Relaxed structures: I41/amd WB(001) on R-3m HgIn(10-14)

7 cells of WB(001) on 3 of HgIn(10-14), with [2-10] along [3-2-1-1]; the film is strained by +1.4% and −3.7% in the plane and +1.2% along its normal. The learned potential PET-MAD placed the film on the substrate, for up to three pairs of terminations. DFT then relaxed up to 6 Å on each side of the interface, with the rest of the substrate held and the rest of the film rigid, and the same atoms of each slab alone.

The interface (42 B, 18 Hg, 18 In and 42 W atoms), relaxed in r2SCAN+rVV10:
120
Lattice="3.67 6.055 0 -7.3399 6.055 0 0 0 38.4" pbc="T T F"
Hg -1.848 1.73 6.621
Hg -5.518 7.785 6.621
Hg -1.848 7.785 6.621
In -5.514 4.763 7.025
In -1.844 4.763 7.025
In 1.826 4.763 7.025
Hg -3.682 3.207 9.113
Hg -0.011 3.207 9.113
Hg -3.681 9.262 9.113
In 0.003 0.243 9.224
In -3.667 6.298 9.224
In 0.003 6.298 9.224
In -1.835 2.409 11.449
Hg -5.505 5.437 11.449
Hg -1.835 5.437 11.449
Hg 1.835 5.437 11.449
In -5.505 8.464 11.449
In -1.835 8.464 11.449
Hg -0.074 7.899 13.637
In -3.64 10.868 13.646
Hg -0.042 1.789 13.787
In -3.496 4.984 13.837
In -0.043 4.81 13.864
Hg -3.82 7.933 13.903
In -5.847 6.373 15.861
Hg -1.077 9.454 15.95
In 1.152 6.739 16.001
Hg -4.971 9.9 16.012
Hg -1.084 3.3 16.29
In -2.287 6.563 16.297
Hg 3.139 6.303 18.096
In -2.896 9.194 18.144
In 0.981 3.202 18.416
In -3.092 3.931 18.399
Hg -0.352 5.996 18.375
Hg -4.554 6.571 18.365
B -0.25 2.362 20.509
B 2.394 4.105 20.506
B -1.814 4.968 20.519
B -6.009 5.82 20.516
B 0.82 6.708 20.509
B -3.359 7.558 20.496
B -0.763 9.28 20.511
W -2.334 2.798 20.917
W 0.288 4.534 20.909
W -3.911 5.406 20.932
W 2.909 6.265 20.903
W -5.473 7.988 20.914
W -2.852 9.715 20.884
W -1.281 7.124 20.961
W -0.23 2.366 22.818
W 2.389 4.096 22.817
W -1.809 4.96 22.817
W -6.007 5.828 22.826
W 0.817 6.69 22.816
W -3.381 7.561 22.817
W -0.761 9.293 22.818
B -2.334 2.799 23.455
B 0.293 4.529 23.453
B -3.906 5.397 23.456
B 2.913 6.259 23.463
B -1.282 7.125 23.458
B -5.48 7.99 23.458
B -2.858 9.721 23.466
B -1.022 3.663 24.547
B 1.6 5.392 24.548
B -2.595 6.26 24.545
B 0.028 7.991 24.547
B -4.168 8.857 24.548
B 0.551 1.07 24.552
B -5.215 4.531 24.552
W -1.548 1.503 25.259
W 1.075 3.232 25.261
W -3.117 4.1 25.26
W -0.497 5.827 25.256
W -4.69 6.695 25.26
W -2.07 8.419 25.26
W -3.644 11.017 25.266
W 0.551 1.069 27.037
W -1.022 3.664 27.037
W -5.216 4.529 27.037
W 1.6 5.394 27.037
W -2.594 6.259 27.037
W 0.027 7.989 27.037
W -4.167 8.854 27.037
B -1.547 1.502 27.754
B 1.074 3.232 27.754
B -3.12 4.097 27.754
B -0.499 5.827 27.754
B -4.693 6.692 27.754
B -2.072 8.422 27.754
B -3.644 11.017 27.754
B -2.334 2.8 28.831
B 0.287 4.53 28.831
B -3.907 5.395 28.831
B 2.909 6.26 28.831
B -1.285 7.125 28.831
B -5.48 7.99 28.831
B -2.858 9.72 28.831
W -0.236 2.366 29.479
W 2.386 4.096 29.479
W -1.808 4.961 29.479
W -6.003 5.826 29.479
W 0.813 6.691 29.479
W -3.381 7.556 29.479
W -0.76 9.286 29.479
W -2.332 2.801 31.319
W 0.289 4.531 31.319
W -3.905 5.396 31.319
W 2.91 6.261 31.319
W -1.284 7.126 31.319
W -5.478 7.991 31.319
W -2.857 9.721 31.319
B -0.237 2.367 31.81
B 2.384 4.097 31.81
B -1.81 4.962 31.81
B -6.004 5.827 31.81
B 0.812 6.692 31.81
B -3.382 7.557 31.81
B -0.761 9.287 31.81

The strained slab of I41/amd WB(001) alone (42 B and 42 W atoms), relaxed in r2SCAN+rVV10:
84
Lattice="3.67 6.055 0 -7.3399 6.055 0 0 0 25.6" pbc="T T F"
B -0.236 2.36 7.157
B 2.385 4.09 7.157
B -1.809 4.955 7.157
B -6.003 5.82 7.157
B 0.812 6.685 7.157
B -3.382 7.55 7.157
B -0.76 9.28 7.157
W -2.333 2.793 7.625
W 0.288 4.523 7.625
W -3.906 5.388 7.625
W 2.91 6.253 7.625
W -1.284 7.118 7.625
W -5.479 7.983 7.625
W -2.857 9.713 7.625
W -0.236 2.36 9.462
W 2.385 4.09 9.462
W -1.809 4.955 9.462
W -6.003 5.82 9.462
W 0.812 6.685 9.462
W -3.382 7.55 9.462
W -0.76 9.28 9.462
B -2.333 2.793 10.125
B 0.288 4.523 10.125
B -3.906 5.388 10.125
B 2.91 6.253 10.124
B -1.284 7.118 10.125
B -5.479 7.983 10.125
B -2.857 9.713 10.125
B 0.55 1.063 11.208
B -1.023 3.657 11.208
B -5.217 4.522 11.208
B 1.599 5.388 11.207
B -2.595 6.253 11.207
B 0.026 7.983 11.207
B -4.168 8.848 11.207
W -1.547 1.495 11.907
W 1.075 3.225 11.907
W -3.12 4.09 11.907
W -0.498 5.82 11.907
W -4.692 6.686 11.907
W -2.071 8.415 11.907
W -3.644 11.01 11.907
W 0.55 1.063 13.692
W -1.022 3.658 13.692
W -5.217 4.523 13.692
W 1.599 5.388 13.692
W -2.595 6.253 13.692
W 0.026 7.983 13.692
W -4.168 8.848 13.692
B -1.548 1.495 14.41
B 1.073 3.225 14.41
B -3.121 4.09 14.41
B -0.499 5.82 14.41
B -4.694 6.686 14.41
B -2.072 8.415 14.41
B -3.645 11.011 14.41
B -2.335 2.793 15.486
B 0.287 4.523 15.486
B -3.908 5.388 15.486
B 2.908 6.253 15.486
B -1.286 7.118 15.486
B -5.48 7.983 15.486
B -2.859 9.713 15.486
W -0.236 2.359 16.134
W 2.385 4.089 16.134
W -1.809 4.954 16.134
W -6.003 5.819 16.134
W 0.812 6.684 16.134
W -3.382 7.549 16.134
W -0.76 9.279 16.134
W -2.333 2.794 17.974
W 0.288 4.524 17.974
W -3.906 5.389 17.974
W 2.91 6.254 17.974
W -1.284 7.119 17.974
W -5.479 7.984 17.974
W -2.857 9.714 17.974
B -0.238 2.361 18.466
B 2.384 4.091 18.466
B -1.81 4.956 18.466
B -6.005 5.821 18.466
B 0.811 6.686 18.466
B -3.383 7.551 18.466
B -0.762 9.281 18.466
